Relaxed point defects in N7Mg3Li15 (P3m1)

Each is one defect in a periodic cell, named by the atoms that it adds and removes. Nearby atoms may have rearranged, and its site needn't be the most stable one. Unless it was free, the lattice is the bulk crystal's, which may come from another functional.

One N vacancy (Li105Mg21N48, charge +3), relaxed in r2SCAN:
174
Lattice="-7.0546 -6.1095 0 -8.8182 3.0547 0 0 0 -21.1854" pbc="T T T"
Mg -10.583 -4.073 -20.681
Mg -7.06 -4.073 -20.686
Mg -12.348 -1.019 -20.68
Mg -8.818 -1.016 -20.682
Mg -5.29 -1.018 -20.687
Mg -1.761 -1.025 -20.685
Mg -7.055 2.041 -20.683
Mg -12.343 -3.054 -18.981
Mg -8.823 -3.058 -18.98
Mg -5.299 -3.057 -18.994
Mg -10.581 -0.004 -18.981
Mg -7.054 0.007 -18.994
Mg -3.525 -0.013 -18.992
Mg -8.817 3.051 -18.99
N -10.582 -4.082 -18.469
N -7.059 -4.077 -18.474
N -12.352 -1.019 -18.468
N -8.817 -1.017 -18.47
N -5.296 -1.02 -18.482
N -1.762 -1.022 -18.473
N -7.053 2.04 -18.471
Li -8.821 -5.102 -17.55
Li -3.552 -2.059 -17.562
Li -14.117 -2.029 -17.551
Li -7.064 -2.004 -17.563
Li -8.808 1.024 -17.551
Li -5.26 1.009 -17.562
Li -10.581 -2.037 -17.537
Li -7.077 -4.005 -16.468
Li -1.81 -1.073 -16.466
Li -5.291 -1.018 -16.464
Li -6.981 2.025 -16.465
Li -10.582 -4.062 -16.433
Li -12.335 -1.027 -16.432
Li -8.83 -1.02 -16.434
N -8.816 -5.085 -15.477
N -14.104 -2.036 -15.476
N -10.581 -2.035 -15.483
N -7.059 -2.022 -15.504
N -3.535 -2.043 -15.503
N -8.822 1.019 -15.481
N -5.277 1.019 -15.503
Mg -7.053 -6.108 -15.136
Mg -5.309 -3.033 -14.983
Mg -7.03 0.012 -14.987
Mg -3.533 -0.021 -14.982
Mg -12.327 -3.072 -14.933
Mg -8.81 -3.027 -14.941
Mg -10.607 -0.002 -14.939
Li -9.036 -4.976 -13.533
Li -10.576 -2.033 -13.507
Li -7.021 -1.967 -13.527
Li -3.601 -2.038 -13.525
Li -13.9 -1.899 -13.532
Li -8.806 0.775 -13.533
Li -5.255 0.955 -13.524
Li -7.054 -3.961 -12.588
Li -1.864 -1.07 -12.588
Li -6.956 1.988 -12.582
Li -10.676 -4.021 -12.524
N -8.848 -3.112 -12.526
N -5.267 -3.066 -12.529
N -12.383 -2.997 -12.527
Li -8.811 -1.121 -12.515
Li -12.253 -0.958 -12.524
Li -5.292 -1.018 -12.507
N -10.517 0.01 -12.529
N -7.075 -0.01 -12.529
N -3.532 0.026 -12.531
Li -7.036 -2.016 -11.361
Li -3.557 -2.036 -11.366
Li -5.274 0.991 -11.364
Li -9.027 -4.967 -11.319
Li -10.584 -2.037 -11.346
Li -13.897 -1.909 -11.321
Li -8.818 0.782 -11.32
Li -12.32 -3.103 -10.392
Li -8.794 -3.004 -10.388
Li -5.308 -3.003 -10.379
Li -10.637 0.002 -10.391
Li -7 -0.004 -10.383
Li -3.557 -0.046 -10.383
Li -7.053 -6.106 -10.246
N -8.804 -5.099 -9.363
N -14.118 -2.041 -9.363
N -10.578 -2.036 -9.361
N -7.052 -2.025 -9.368
N -3.533 -2.043 -9.372
N -8.813 1.033 -9.362
N -5.278 1.014 -9.37
Li -10.569 -4.078 -9.3
Li -7.057 -4.064 -9.335
Li -12.354 -1.029 -9.299
Li -8.821 -1.003 -9.3
Li -5.29 -1.018 -9.27
Li -1.768 -1.025 -9.332
Li -7.046 2.034 -9.333
Li -7.053 -6.105 -8.176
Li -12.34 -3.065 -8.238
Li -5.302 -3.064 -8.234
Li -8.812 -3.041 -8.236
Li -10.593 0.002 -8.237
Li -7.059 0.015 -8.235
Li -3.513 0.001 -8.235
Li -8.82 -5.077 -7.265
Li -14.092 -2.036 -7.264
Li -10.581 -2.034 -7.276
Li -7.052 -2.024 -7.276
Li -3.533 -2.038 -7.278
Li -8.824 1.013 -7.265
Li -5.281 1.017 -7.277
N -7.059 -6.107 -6.204
Li -10.584 -4.074 -6.184
Li -7.052 -4.072 -6.189
N -12.351 -3.052 -6.228
N -8.822 -3.053 -6.227
N -5.293 -3.053 -6.229
Li -12.345 -1.02 -6.184
Li -8.821 -1.021 -6.185
Li -5.292 -1.02 -6.187
Li -1.769 -1.019 -6.189
N -10.585 0.004 -6.228
N -7.06 0.001 -6.229
N -3.533 0.005 -6.23
Li -7.055 2.03 -6.189
Li -8.81 -5.096 -5.113
Li -14.117 -2.045 -5.112
Li -10.582 -2.039 -5.118
Li -7.056 -2.04 -5.119
Li -3.527 -2.038 -5.121
Li -8.821 1.025 -5.113
Li -5.293 1.016 -5.12
Li -12.35 -3.06 -4.162
Li -8.823 -3.06 -4.161
Li -5.294 -3.06 -4.164
Li -10.586 -0.004 -4.162
Li -7.061 -0.005 -4.164
Li -3.53 -0.003 -4.164
Li -8.823 3.049 -4.149
N -8.814 -5.094 -3.092
Li -10.581 -4.066 -3.052
Li -7.053 -4.065 -3.05
N -14.105 -2.039 -3.092
N -10.577 -2.039 -3.096
N -7.05 -2.039 -3.098
N -3.523 -2.039 -3.098
Li -12.343 -1.01 -3.052
Li -8.815 -1.012 -3.052
Li -5.289 -1.011 -3.056
N -8.814 1.015 -3.092
N -5.286 1.015 -3.098
Li -7.051 2.043 -3.05
Li -1.762 -1.012 -3.049
Li -12.351 -3.058 -2.002
Li -8.826 -3.063 -2.001
Li -5.296 -3.06 -2.006
Li -10.585 -0.009 -2.002
Li -7.057 -0.007 -2.005
Li -3.533 -0.008 -2.005
Li -8.823 3.048 -1.998
Li -8.824 -5.097 -0.956
Li -14.111 -2.035 -0.956
Li -10.583 -2.041 -0.952
Li -7.057 -2.04 -0.958
Li -3.527 -2.041 -0.957
Li -8.814 1.011 -0.955
Li -5.29 1.016 -0.957
N -12.344 -3.055 -0.028
N -8.82 -3.052 -0.027
N -5.293 -3.057 -0.033
N -10.583 -0.005 -0.028
N -7.052 0.003 -0.032
N -3.523 -0.001 -0.032
N -0.001 0 -0.028

One N vacancy (Li105Mg21N48, charge +1), relaxed in r2SCAN:
174
Lattice="-7.0546 -6.1095 0 -8.8182 3.0547 0 0 0 -21.1854" pbc="T T T"
Mg -7.054 -4.072 -20.863
Mg -10.573 -4.084 -20.703
Mg -12.334 -1.023 -20.682
Mg -8.821 -1.005 -20.683
Mg -5.305 -1.017 -20.703
Mg -1.774 -1.022 -20.684
Mg -7.044 2.053 -20.702
Mg -12.323 -3.073 -18.992
Mg -8.837 -3.04 -18.977
Mg -5.27 -3.047 -18.976
Mg -10.582 0.001 -18.952
Mg -7.051 0.023 -18.997
Mg -3.551 -0.011 -18.996
Mg -8.822 3.03 -18.974
N -10.563 -4.091 -18.464
N -12.355 -1.03 -18.453
N -8.808 -1.016 -18.456
N -5.307 -1.03 -18.465
N -1.777 -1.005 -18.454
N -7.047 2.055 -18.458
Li -10.587 -2.036 -17.477
Li -3.529 -2.026 -17.481
Li -8.805 1.012 -17.474
Li -5.297 1.014 -17.478
Li -8.986 -5.191 -17.423
Li -13.944 -2.134 -17.42
Li -7.057 -1.844 -17.417
Li -10.612 -4.043 -16.339
Li -1.751 -1.068 -16.337
Li -12.312 -0.981 -16.337
Li -8.867 -1.006 -16.334
Li -5.247 -1.012 -16.335
Li -7.065 1.995 -16.334
Li -7.055 -4.076 -16.231
N -8.81 -5.083 -15.454
N -14.12 -2.033 -15.453
N -10.592 -2.029 -15.456
N -7.051 -2.046 -15.453
N -3.517 -2.027 -15.457
N -8.817 1.005 -15.455
N -5.291 1.02 -15.461
Mg -12.359 -3.047 -14.84
Mg -8.834 -3.042 -14.844
Mg -5.275 -3.046 -14.841
Mg -10.583 0.002 -14.814
Mg -7.05 -0.013 -14.84
Mg -3.516 0.013 -14.84
Mg -8.821 3.037 -14.841
Li -8.804 -5.08 -13.455
Li -7.055 -2.054 -13.455
Li -14.125 -2.03 -13.455
Li -10.594 -2.045 -13.452
Li -3.528 -2.02 -13.452
Li -8.804 1.009 -13.452
Li -5.29 1.021 -13.462
Li -10.581 -4.073 -12.522
Li -7.054 -4.071 -12.511
N -12.348 -3.052 -12.539
N -8.822 -3.055 -12.541
N -5.293 -3.051 -12.54
Li -12.349 -1.013 -12.524
Li -8.819 -1.021 -12.522
Li -5.293 -1.014 -12.526
Li -1.758 -1.015 -12.525
N -10.584 0.001 -12.538
N -7.057 -0.001 -12.54
N -3.527 0.002 -12.54
N 0.001 0.001 -12.54
Li -7.051 2.04 -12.523
Li -8.823 -5.096 -11.372
Li -14.104 -2.042 -11.372
Li -10.583 -2.036 -11.371
Li -7.051 -2.03 -11.372
Li -3.525 -2.037 -11.371
Li -8.818 1.018 -11.371
Li -5.29 1.016 -11.375
Li -7.055 -6.108 -10.439
Li -12.345 -3.057 -10.439
Li -8.817 -3.055 -10.441
Li -5.292 -3.056 -10.44
Li -10.582 0 -10.438
Li -7.054 0.003 -10.439
Li -3.529 -0.001 -10.439
N -8.815 -5.094 -9.374
N -14.106 -2.039 -9.374
N -10.578 -2.039 -9.373
N -7.051 -2.039 -9.374
N -3.524 -2.039 -9.373
N -8.815 1.016 -9.372
N -5.288 1.015 -9.375
Li -10.581 -4.077 -9.345
Li -7.055 -4.076 -9.344
Li -12.345 -1.021 -9.345
Li -8.818 -1.022 -9.345
Li -5.292 -1.022 -9.344
Li -1.764 -1.022 -9.344
Li -7.055 2.034 -9.344
Li -12.345 -3.055 -8.273
Li -8.82 -3.055 -8.273
Li -5.291 -3.056 -8.272
Li -10.583 -0.001 -8.27
Li -7.056 0 -8.273
Li -3.529 -0.002 -8.273
Li -0.001 -0.001 -8.271
Li -8.819 -5.093 -7.301
Li -14.107 -2.038 -7.301
Li -10.581 -2.039 -7.299
Li -7.055 -2.037 -7.301
Li -3.527 -2.037 -7.3
Li -8.817 1.017 -7.299
Li -5.29 1.017 -7.301
Li -10.582 -4.071 -6.222
Li -7.055 -4.071 -6.225
N -12.349 -3.054 -6.24
N -8.821 -3.053 -6.238
N -5.294 -3.054 -6.238
Li -12.346 -1.018 -6.221
Li -8.817 -1.016 -6.221
Li -5.29 -1.017 -6.223
Li -1.765 -1.016 -6.221
N -10.585 0.001 -6.233
N -7.058 0.001 -6.24
N -3.531 0.001 -6.24
N -0.004 0.001 -6.237
Li -7.055 2.037 -6.222
Li -8.816 -5.088 -5.143
Li -14.114 -2.039 -5.143
Li -10.577 -2.034 -5.14
Li -7.05 -2.041 -5.142
Li -3.526 -2.043 -5.14
Li -8.823 1.019 -5.139
Li -5.29 1.017 -5.141
Li -5.286 -3.063 -4.182
Li -12.343 -3.048 -4.19
Li -8.816 -3.047 -4.182
Li -10.584 -0.001 -4.176
Li -7.063 -0.002 -4.189
Li -3.523 -0.008 -4.19
Li -0.01 -0.002 -4.181
N -8.812 -5.098 -3.096
Li -10.573 -4.089 -3.102
Li -7.055 -4.077 -3.094
N -14.105 -2.035 -3.096
N -10.576 -2.045 -3.09
N -7.056 -2.04 -3.095
N -3.531 -2.038 -3.091
Li -12.344 -1.023 -3.078
Li -8.817 -1.02 -3.08
Li -5.306 -1.024 -3.102
Li -1.766 -1.022 -3.08
N -8.811 1.02 -3.089
N -5.288 1.015 -3.095
Li -7.049 2.047 -3.102
Li -12.299 -3.082 -2.055
Li -3.572 -0.029 -2.056
Li -7.055 0.052 -2.055
Li -15.861 -3.057 -2.041
Li -8.824 -3.066 -2.043
Li -5.298 -3.045 -2.042
Li -10.579 0.001 -2.031
Li -8.872 -5.148 -1.032
Li -14.032 -2.056 -1.031
Li -10.579 -2.034 -0.989
Li -7.075 -1.963 -1.03
Li -3.523 -2.043 -0.99
Li -8.819 1.017 -0.986
Li -5.288 1.016 -0.989
N -12.33 -3.054 -0.032
N -5.284 -3.057 -0.021
N -8.816 -3.049 -0.022
N -10.581 0.002 -0.012
N -7.06 0.013 -0.032
N -3.533 -0.009 -0.035
N -0.004 -0.002 -0.019

One N vacancy (Li105Mg21N48, charge -1), loosely relaxed in r2SCAN:
174
Lattice="-7.0546 -6.1095 0 -8.8182 3.0547 0 0 0 -21.1854" pbc="T T T"
Mg -10.584 -4.076 -20.676
Mg -7.061 -4.073 -20.662
Mg -12.344 -1.013 -20.664
Mg -8.815 -1.02 -20.67
Mg -5.297 -1.023 -20.671
Mg -1.763 -1.018 -20.673
Mg -7.051 2.036 -20.662
Mg -7.053 -6.109 -18.954
Mg -12.351 -3.058 -18.956
Mg -8.814 -3.054 -18.955
Mg -5.291 -3.056 -18.959
Mg -10.587 -0.003 -18.954
Mg -7.055 -0.004 -18.958
Mg -3.527 0 -18.951
N -10.582 -4.069 -18.476
N -7.055 -4.073 -18.468
N -12.347 -1.022 -18.468
N -8.823 -1.017 -18.472
N -5.29 -1.018 -18.472
N -1.763 -1.02 -18.473
N -7.059 2.031 -18.468
Li -8.815 -5.092 -17.504
Li -14.108 -2.037 -17.507
Li -10.58 -2.035 -17.497
Li -7.055 -2.031 -17.502
Li -3.528 -2.037 -17.502
Li -8.823 1.017 -17.498
Li -5.29 1.023 -17.505
Li -10.57 -4.085 -16.392
Li -7.056 -4.067 -16.39
Li -12.341 -1.018 -16.386
Li -8.816 -1.019 -16.387
Li -5.287 -1.005 -16.392
Li -1.774 -1.021 -16.39
Li -7.059 2.031 -16.389
N -8.823 -5.085 -15.494
N -14.107 -2.034 -15.52
N -10.576 -2.029 -15.494
N -7.059 -2.032 -15.498
N -3.517 -2.031 -15.495
N -8.815 1.018 -15.493
N -5.29 1.01 -15.5
Mg -7.061 -6.105 -14.902
Mg -12.338 -3.062 -14.907
Mg -8.821 -3.048 -14.883
Mg -5.288 -3.042 -14.903
Mg -10.576 0.005 -14.884
Mg -7.053 0 -14.887
Mg -3.527 0.001 -14.876
Li -14.097 -2.038 -13.576
Li -8.809 -5.084 -13.498
Li -7.029 -2.052 -13.503
Li -3.539 -2.062 -13.498
Li -10.628 -2.045 -13.5
Li -5.288 1.043 -13.503
Li -8.801 1.052 -13.499
N -12.329 -3.07 -12.654
N -5.297 -3.026 -12.652
Li -10.58 -4.061 -12.554
N -8.809 -3.046 -12.577
Li -8.823 -1.02 -12.634
Li -5.288 -1.015 -12.574
Li -1.759 -1.01 -12.581
N -10.574 0.011 -12.575
N -7.068 -0.008 -12.574
N -3.526 0.01 -12.578
N -0.006 -0.001 -12.634
Li -7.049 -4.067 -12.534
Li -12.352 -1.018 -12.477
Li -7.055 2.033 -12.507
Li -14.109 -2.045 -11.582
Li -8.845 -5.048 -11.398
Li -10.562 -1.996 -11.394
Li -7.107 -2.017 -11.412
Li -3.477 -2.045 -11.397
Li -8.831 0.949 -11.402
Li -5.284 0.996 -11.401
Li -12.211 -3.11 -10.551
Li -5.277 -2.924 -10.555
Li -8.822 -3.053 -10.457
Li -0.109 -0.079 -10.535
Li -7.044 0.019 -10.46
Li -3.526 0.011 -10.474
Li -10.63 -0.019 -10.438
N -8.796 -5.117 -9.374
Li -10.556 -4.087 -9.357
Li -7.047 -4.062 -9.361
N -10.572 -2.052 -9.371
N -7.047 -2.022 -9.382
N -3.54 -2.046 -9.373
Li -12.389 -1.051 -9.373
N -8.831 1.03 -9.377
N -5.268 1.034 -9.376
Li -7.04 2.056 -9.365
Li -8.816 -1.002 -9.34
Li -5.289 -0.996 -9.35
Li -1.789 -1.039 -9.344
Li -8.82 -3.064 -8.259
Li -10.658 -0.035 -8.265
Li -7.043 0.031 -8.254
Li -12.225 -3.094 -8.184
Li -5.258 -2.947 -8.177
Li -0.082 -0.067 -8.192
Li -3.528 0.023 -8.249
Li -8.833 -5.065 -7.284
Li -10.57 -2.023 -7.285
Li -7.082 -2.026 -7.283
Li -3.495 -2.026 -7.28
Li -8.84 0.965 -7.286
Li -5.277 1.018 -7.285
Li -14.104 -2.045 -7.076
Li -12.352 -1.018 -6.265
Li -10.57 -4.065 -6.203
Li -7.049 -4.065 -6.215
N -8.803 -3.049 -6.213
Li -8.823 -1.023 -6.155
Li -5.292 -1.007 -6.19
Li -1.76 -1.013 -6.176
N -10.576 0.01 -6.207
N -7.073 -0.008 -6.213
N -3.523 0.011 -6.213
Li -7.054 2.028 -6.237
N -12.311 -3.08 -6.128
N -5.3 -3.009 -6.131
N -0.008 -0.007 -6.144
Li -8.815 -5.085 -5.112
Li -3.549 -2.068 -5.112
Li -10.634 -2.05 -5.108
Li -7.03 -2.048 -5.116
Li -8.801 1.041 -5.112
Li -5.272 1.045 -5.111
Li -14.113 -2.048 -5.001
Li -8.823 -3.042 -4.169
Li -10.578 0.008 -4.166
Li -7.041 -0.003 -4.164
Li -3.525 -0.011 -4.168
Li -12.328 -3.078 -4.119
Li -5.293 -3.03 -4.121
Li -0.033 -0.012 -4.121
N -8.82 -5.098 -3.063
Li -10.579 -4.081 -3.064
N -10.581 -2.039 -3.061
N -7.059 -2.036 -3.059
N -3.527 -2.045 -3.061
Li -12.345 -1.023 -3.055
Li -8.819 -1.018 -3.056
N -8.82 1.017 -3.061
N -5.293 1.01 -3.06
Li -7.063 -4.073 -3.05
N -14.113 -2.041 -3.017
Li -5.292 -1.021 -3.048
Li -1.772 -1.027 -3.041
Li -7.061 2.027 -3.046
Li -15.863 -3.051 -1.996
Li -12.352 -3.051 -1.994
Li -8.825 -3.053 -2.016
Li -5.291 -3.072 -1.996
Li -10.584 -0.007 -2.014
Li -7.058 -0.008 -2.014
Li -3.533 0.004 -2.014
Li -8.823 -5.095 -0.967
Li -10.58 -2.039 -0.966
Li -7.059 -2.04 -0.965
Li -3.526 -2.039 -0.967
Li -8.82 1.014 -0.966
Li -5.294 1.013 -0.966
Li -14.11 -2.041 -0.945
N -12.343 -3.052 -0.005
N -8.822 -3.057 -0.013
N -5.293 -3.059 -0.007
N -10.578 -0.001 -0.011
N -7.054 0.002 -0.013
N -3.53 -0.005 -0.009
N -8.816 3.053 -0.004

One N vacancy (Li105Mg21N48, charge +2, atomic moments summing to 0.4 μB), loosely relaxed in r2SCAN:
174
Lattice="-7.0546 -6.1095 0 -8.8182 3.0547 0 0 0 -21.1854" pbc="T T T"
Mg -10.582 -4.074 -20.705
Mg -7.062 -4.074 -20.709
Mg -12.344 -1.014 -20.707
Mg -8.816 -1.017 -20.707
Mg -5.291 -1.017 -20.71
Mg -1.76 -1.018 -20.709
Mg -7.051 2.044 -20.711
Mg -12.345 -3.06 -19.001
Mg -8.818 -3.058 -19.003
Mg -5.3 -3.057 -19.013
Mg -10.584 -0.005 -19
Mg -7.051 0.005 -19.014
Mg -3.52 -0.009 -19.015
Mg -0.003 -0.001 -19.008
N -10.579 -4.079 -18.472
N -7.057 -4.074 -18.477
N -12.354 -1.023 -18.473
N -8.817 -1.015 -18.473
N -5.291 -1.019 -18.485
N -1.764 -1.024 -18.477
N -7.057 2.037 -18.478
Li -8.819 -5.1 -17.563
Li -3.553 -2.063 -17.579
Li -14.118 -2.029 -17.564
Li -10.582 -2.036 -17.554
Li -7.063 -2 -17.58
Li -8.809 1.024 -17.562
Li -5.257 1.01 -17.58
Li -7.077 -3.997 -16.479
Li -1.817 -1.076 -16.478
Li -5.288 -1.018 -16.473
Li -6.975 2.024 -16.479
Li -10.581 -4.058 -16.442
Li -12.334 -1.031 -16.442
Li -8.834 -1.021 -16.443
N -8.82 -5.08 -15.475
N -14.101 -2.036 -15.476
N -10.581 -2.034 -15.484
N -7.056 -2.021 -15.507
N -3.535 -2.042 -15.507
N -8.824 1.015 -15.478
N -5.278 1.019 -15.506
Mg -7.054 -6.107 -15.17
Mg -5.307 -3.036 -14.989
Mg -7.033 0.012 -14.994
Mg -3.532 -0.019 -14.988
Mg -12.328 -3.071 -14.937
Mg -8.807 -3.025 -14.943
Mg -10.609 -0.001 -14.941
Li -9.036 -4.977 -13.531
Li -10.576 -2.032 -13.505
Li -7.015 -1.969 -13.526
Li -3.602 -2.032 -13.525
Li -13.904 -1.9 -13.53
Li -8.805 0.775 -13.532
Li -5.26 0.95 -13.524
Li -7.056 -3.959 -12.562
Li -1.862 -1.07 -12.563
Li -6.958 1.987 -12.559
Li -10.681 -4.02 -12.525
N -8.851 -3.115 -12.529
N -5.266 -3.067 -12.531
N -12.386 -2.994 -12.53
Li -8.811 -1.125 -12.517
Li -12.25 -0.957 -12.525
Li -5.291 -1.019 -12.496
N -10.516 0.011 -12.532
N -7.075 -0.009 -12.53
N -3.529 0.026 -12.533
Li -7.041 -2.002 -11.353
Li -3.563 -2.047 -11.359
Li -5.264 0.988 -11.357
Li -9.039 -4.963 -11.31
Li -10.583 -2.038 -11.344
Li -13.888 -1.903 -11.312
Li -8.817 0.77 -11.31
Li -12.314 -3.103 -10.375
Li -8.796 -2.999 -10.371
Li -5.316 -2.998 -10.36
Li -3.56 -0.054 -10.363
Li -10.642 -0.004 -10.374
Li -6.992 0 -10.361
Li -7.052 -6.105 -10.229
N -8.804 -5.102 -9.366
N -14.122 -2.042 -9.367
N -10.579 -2.037 -9.365
N -7.053 -2.025 -9.373
N -3.534 -2.044 -9.377
N -8.812 1.034 -9.366
N -5.279 1.013 -9.375
Li -10.569 -4.08 -9.279
Li -7.06 -4.064 -9.314
Li -12.356 -1.03 -9.277
Li -8.821 -1.004 -9.278
Li -1.768 -1.028 -9.314
Li -7.045 2.035 -9.312
Li -5.291 -1.019 -9.24
Li -12.343 -3.064 -8.217
Li -5.303 -3.073 -8.213
Li -8.814 -3.047 -8.216
Li -10.592 0.002 -8.217
Li -7.067 0.017 -8.213
Li -3.508 0.003 -8.214
Li -0.002 0.001 -8.154
Li -7.054 -2.027 -7.25
Li -3.536 -2.04 -7.253
Li -5.283 1.013 -7.251
Li -8.822 -5.079 -7.236
Li -14.097 -2.041 -7.237
Li -10.583 -2.036 -7.249
Li -8.828 1.01 -7.237
Li -10.584 -4.069 -6.165
Li -7.052 -4.066 -6.168
N -12.351 -3.053 -6.234
N -8.822 -3.054 -6.233
N -5.293 -3.053 -6.234
Li -12.345 -1.015 -6.165
Li -8.82 -1.017 -6.165
Li -5.292 -1.016 -6.168
Li -1.77 -1.014 -6.168
N -10.585 0.003 -6.234
N -7.06 0 -6.234
N -3.533 0.004 -6.235
N -0.004 0.002 -6.204
Li -7.054 2.034 -6.168
Li -8.807 -5.095 -5.09
Li -14.118 -2.044 -5.091
Li -10.581 -2.037 -5.098
Li -7.055 -2.038 -5.099
Li -3.527 -2.037 -5.101
Li -8.82 1.028 -5.091
Li -5.292 1.018 -5.1
Li -12.347 -3.055 -4.152
Li -8.819 -3.055 -4.152
Li -5.291 -3.056 -4.153
Li -10.584 0 -4.152
Li -7.057 -0.001 -4.154
Li -3.528 0.001 -4.154
Li -0.001 -0.001 -4.137
N -8.816 -5.095 -3.088
Li -10.584 -4.078 -3.059
Li -7.055 -4.077 -3.056
N -14.106 -2.04 -3.089
N -10.58 -2.04 -3.094
N -7.052 -2.04 -3.095
N -3.525 -2.04 -3.096
Li -12.346 -1.022 -3.059
Li -8.818 -1.024 -3.058
Li -5.292 -1.023 -3.061
Li -1.766 -1.024 -3.056
N -8.816 1.014 -3.089
N -5.289 1.014 -3.096
Li -7.054 2.031 -3.056
Li -12.346 -3.053 -2.025
Li -8.822 -3.059 -2.024
Li -5.292 -3.056 -2.027
Li -10.579 -0.004 -2.024
Li -7.054 -0.002 -2.027
Li -3.529 -0.003 -2.028
Li -8.819 3.053 -2.019
Li -8.822 -5.097 -0.99
Li -14.108 -2.034 -0.991
Li -10.581 -2.037 -0.987
Li -7.056 -2.039 -0.992
Li -3.526 -2.04 -0.992
Li -8.812 1.013 -0.991
Li -5.29 1.018 -0.992
N -12.341 -3.051 -0.032
N -8.821 -3.053 -0.032
N -5.294 -3.057 -0.035
N -10.58 0 -0.031
N -7.054 0.004 -0.036
N -3.525 -0.001 -0.037
N -8.816 3.055 -0.032
